Relaxed surfaces of IrSnCl5 (P21)

Miller indices refer to the conventional cell with roughly a = 7.0 Å, b = 6.9 Å, c = 9.0 Å, beta = 105.2°. A slab's termination, or an adsorbate's site, needn't be the most stable one. Unless it was free, the lattice is the bulk crystal's, which may come from another functional.

A (10-1) slab (20 Cl, 4 Ir and 4 Sn atoms), relaxed in r2SCAN:
28
Lattice="6.9442 0 0 0 9.8552 0 0 0 24.7826" pbc="T T F"
Cl 3.297 6.135 7.168
Cl 1.753 0.387 7.813
Cl 6.82 3.888 7.765
Cl 5.241 9.598 7.765
Sn 2.9 7.308 9.126
Cl 0.441 7.341 9.2
Ir 3.489 9.767 9.342
Ir 0.017 9.841 9.363
Cl 3.916 2.401 9.524
Sn 6.378 2.453 9.534
Cl 3.395 5.791 10.815
Cl 1.769 0.155 10.937
Cl 5.223 9.37 10.89
Cl 6.83 3.708 11.43
Cl 3.358 2.907 13.353
Cl 5.241 6.459 13.846
Cl 1.751 7.1 13.893
Cl 6.867 0.823 13.967
Sn 2.906 4.162 15.249
Cl 0.444 4.213 15.258
Ir 3.489 6.628 15.42
Ir 0.017 6.702 15.441
Cl 3.913 9.129 15.582
Sn 6.372 9.161 15.657
Cl 3.348 2.726 17.017
Cl 5.225 6.227 16.97
Cl 1.769 6.872 17.018
Cl 6.769 0.479 17.615

A (100) slab (20 Cl, 4 Ir and 4 Sn atoms), relaxed in r2SCAN:
28
Lattice="6.9442 0 0 0 9.0189 0 0 0 28.6286" pbc="T T F"
Cl 6.819 1.848 7.134
Cl 3.917 1.913 9.424
Sn 6.378 1.95 9.407
Cl 1.754 8.277 9.542
Cl 5.239 7.773 9.944
Cl 6.806 4.153 9.999
Ir 0.017 0.019 10.949
Ir 3.489 8.971 10.985
Cl 3.323 4.829 11.915
Cl 1.768 1.214 11.99
Cl 5.224 0.714 12.39
Sn 2.904 7.029 12.51
Cl 0.446 7.098 12.528
Cl 6.859 3.705 13.845
Cl 3.387 7.105 14.784
Cl 3.918 3.712 16.101
Sn 6.376 3.781 16.119
Cl 1.751 1.077 16.239
Cl 5.24 0.577 16.638
Cl 6.795 5.982 16.713
Ir 0.017 1.839 17.644
Ir 3.489 1.773 17.68
Cl 3.333 6.657 18.63
Cl 1.767 3.037 18.684
Cl 5.226 2.534 19.087
Cl 0.445 8.898 19.205
Sn 2.906 8.86 19.222
Cl 3.347 8.962 21.495

A (001) slab (20 Cl, 4 Ir and 4 Sn atoms), relaxed in r2SCAN:
28
Lattice="6.9442 0 0 0 6.9351 0 0 0 31.6161" pbc="T T F"
Cl 6.802 0.293 7.161
Cl 6.826 3.831 8.547
Sn 6.38 6.043 9.102
Cl 3.917 6.028 9.152
Cl 1.77 1.367 10.546
Cl 5.222 1.607 11.14
Ir 0.017 0.029 11.395
Ir 3.489 0.041 11.472
Cl 1.75 5.398 11.727
Cl 5.242 5.639 12.321
Cl 0.445 0.987 13.706
Sn 2.905 0.967 13.762
Cl 3.371 3.183 14.294
Cl 3.335 6.749 15.726
Cl 6.807 4.792 15.891
Cl 6.843 1.422 17.322
Cl 3.917 3.619 17.91
Sn 6.377 3.639 17.854
Cl 1.77 5.902 19.295
Cl 5.222 6.143 19.889
Ir 0.017 4.565 20.144
Ir 3.489 4.577 20.221
Cl 1.75 2.999 20.476
Cl 5.242 3.239 21.07
Cl 0.444 5.513 22.464
Sn 2.908 5.497 22.514
Cl 3.354 0.775 23.069
Cl 3.33 4.313 24.455

A (10-2) slab (30 Cl, 6 Ir and 6 Sn atoms), relaxed in r2SCAN:
42
Lattice="6.9442 0 0 0 14.4604 0 0 0 29.7458" pbc="T T F"
Cl 3.294 6.525 7.147
Cl 5.235 9.369 9.184
Sn 2.9 6.716 9.422
Cl 0.44 6.709 9.495
Cl 1.749 9.929 9.505
Cl 3.38 4.61 10.277
Ir 3.484 8.841 10.68
Ir 0.012 8.899 10.729
Cl 6.825 13.105 10.971
Cl 3.342 0.984 11.319
Cl 5.22 7.813 11.904
Cl 3.914 11.011 11.917
Sn 6.374 11.05 11.945
Cl 1.763 8.371 12.223
Cl 5.25 3.914 13.361
Sn 2.91 1.243 13.578
Cl 0.45 1.26 13.633
Cl 1.756 4.468 13.691
Cl 6.826 11.355 14.198
Cl 3.38 13.615 14.487
Ir 3.495 3.363 14.845
Ir 0.023 3.419 14.901
Cl 6.852 7.627 15.259
Cl 3.354 9.886 15.548
Cl 5.228 2.313 16.055
Cl 3.922 5.521 16.113
Sn 6.382 5.538 16.168
Cl 1.777 2.867 16.385
Cl 5.235 12.871 17.523
Cl 0.442 10.231 17.829
Sn 2.902 10.192 17.8
Cl 1.747 13.428 17.842
Cl 6.814 5.797 18.427
Cl 3.353 8.136 18.774
Ir 3.484 12.343 19.017
Ir 0.012 12.401 19.066
Cl 6.852 2.171 19.468
Cl 5.221 11.312 20.24
Cl 3.912 0.072 20.251
Sn 6.372 0.065 20.324
Cl 1.763 11.873 20.562
Cl 6.766 0.257 22.599
